Relaxed surfaces of Bi8TiF6 (C2/m)

Miller indices refer to the conventional cell with roughly a = 14.4 Å, b = 14.3 Å, c = 7.7 Å, beta = 91.0°. A slab's termination, or an adsorbate's site, needn't be the most stable one. Unless it was free, the lattice is the bulk crystal's, which may come from another functional.

A (110) slab (32 Bi, 24 F and 4 Ti atoms), relaxed in r2SCAN:
60
Lattice="7.6943 0 0 0.143 10.1614 0 0 0 34.5235" pbc="T T F"
Bi 0.513 7.576 7.422
Bi 5.548 6.138 8.223
Bi 5.69 9.271 8.223
F 3.436 1.141 8.628
F 3.636 3.908 8.619
F 5.634 2.332 9.508
Bi 0.61 5.331 9.556
Bi 0.822 9.794 9.551
Ti 3.83 2.514 9.815
F 2.007 2.639 10.296
F 3.983 1.19 11.218
F 4.181 3.803 11.199
Bi 5.777 6.134 11.296
Bi 5.91 9.249 11.283
Bi 0.886 7.558 11.679
Bi 6.879 2.613 12.663
Bi 1.863 0.956 13.041
Bi 1.986 4.032 13.044
F 3.651 6.392 13.223
F 3.92 9.036 13.228
F 5.821 7.52 14.174
Ti 4.001 7.682 14.564
Bi 6.983 0.411 14.832
F 2.178 7.907 14.839
Bi 7.175 4.786 14.855
F 4.101 6.333 15.852
F 4.364 8.993 15.858
Bi 2.105 0.906 16.134
Bi 2.24 4.025 16.153
Bi 7.272 2.575 17.039
Bi 0.708 7.56 17.484
Bi 5.741 6.109 18.371
Bi 5.875 9.229 18.39
F 3.616 1.141 18.665
F 3.879 3.802 18.672
F 5.802 2.228 19.685
Bi 0.805 5.349 19.668
Bi 0.997 9.724 19.692
Ti 3.979 2.452 19.959
F 2.16 2.614 20.349
F 4.06 1.099 21.296
F 4.329 3.743 21.3
Bi 5.994 6.102 21.48
Bi 6.117 9.179 21.483
Bi 1.101 7.522 21.86
Bi 7.094 2.577 22.844
Bi 2.071 0.886 23.241
Bi 2.203 4.001 23.227
F 3.799 6.332 23.325
F 3.998 8.945 23.306
F 5.973 7.495 24.228
Ti 4.151 7.621 24.708
Bi 7.158 0.34 24.973
Bi 7.37 4.803 24.967
F 2.346 7.803 25.015
F 4.344 6.227 25.905
F 4.544 8.993 25.895
Bi 2.29 0.864 26.301
Bi 2.432 3.997 26.3
Bi 7.467 2.559 27.102

A (20-1) slab (48 Bi, 36 F and 6 Ti atoms), relaxed in r2SCAN:
90
Lattice="12.6601 0 0 -4.4826 11.8399 0 0 0 31.3069" pbc="T T F"
Bi 6.142 4.502 7.546
Bi 2.588 0.073 8.819
Bi 9.026 9.394 8.819
F -1.27 4.939 8.905
F 3.109 11.279 8.905
Bi 6.107 1.881 9.192
Bi 8.581 5.463 9.192
F 0.858 3.336 9.472
F 5.361 9.856 9.472
Bi 3.887 4.162 9.678
Bi 5.661 6.731 9.678
Bi 12.233 0.295 9.834
Ti -0.372 4.372 10.408
Ti 3.957 10.639 10.408
F 9.518 0.408 10.478
F 11.166 2.794 10.478
F 0.776 5.814 10.474
F 3.015 9.056 10.474
Bi 8.526 2.855 10.829
Bi -2.109 8.319 11.276
Bi -0.349 10.867 11.276
F -1.665 5.225 11.463
F 2.701 11.547 11.463
Bi 1.906 1.336 11.577
Bi 7.603 9.584 11.577
Bi 5.536 3.039 12.038
F 0.428 3.699 12.027
Bi 7.295 5.587 12.038
F 4.87 10.13 12.027
Bi 1.61 7.632 12.577
Bi -2.674 10.591 13.355
Bi 8.885 0.723 14.113
F 2.999 2.489 14.052
Bi 10.647 3.274 14.113
F 6.912 8.154 14.052
Bi 1.468 5.044 14.324
Bi 3.979 8.681 14.324
F 5.155 1.061 14.68
F 9.011 6.643 14.68
Bi -0.673 7.321 14.754
Bi 1.092 9.877 14.754
Bi 7.713 3.417 15.287
F 2.749 0.372 15.653
Ti 3.813 1.912 15.653
F 4.89 3.472 15.653
F 6.662 6.037 15.653
Ti 7.739 7.597 15.653
F 8.803 9.137 15.653
Bi 3.839 6.092 16.02
Bi -0.435 2.188 16.553
F 2.541 2.866 16.627
F 6.397 8.448 16.627
Bi 5.977 11.472 16.553
Bi 7.572 0.828 16.983
Bi 10.084 4.465 16.983
Bi 0.905 6.235 17.194
Bi 2.667 8.786 17.194
F 4.64 1.355 17.255
F 8.553 7.02 17.255
Bi -2.917 10.758 17.952
Bi 9.942 1.877 18.73
Bi 4.257 3.922 19.269
F -1.536 5.811 19.28
Bi 6.016 6.47 19.269
F 2.199 11.219 19.28
Bi -3.014 8.174 19.73
Bi -0.534 11.765 19.73
F 0.557 4.284 19.844
F 4.368 9.802 19.844
Bi 1.001 1.19 20.03
Bi 7.418 10.483 20.03
Bi 3.026 6.654 20.478
F 8.537 0.453 20.832
F 10.776 3.696 20.832
F 0.386 6.715 20.829
F 2.034 9.101 20.829
Ti -0.737 5.137 20.899
Ti 3.112 10.71 20.899
Bi -0.681 9.214 21.473
Bi 5.891 2.778 21.629
Bi 7.665 5.347 21.629
F -1.966 6.173 21.835
F 1.708 11.493 21.835
Bi 2.971 4.046 22.115
Bi 5.445 7.628 22.115
F 0.162 4.57 22.402
F 3.961 10.07 22.402
Bi 2.526 0.115 22.488
Bi 8.964 9.437 22.488
Bi 5.41 5.008 23.761
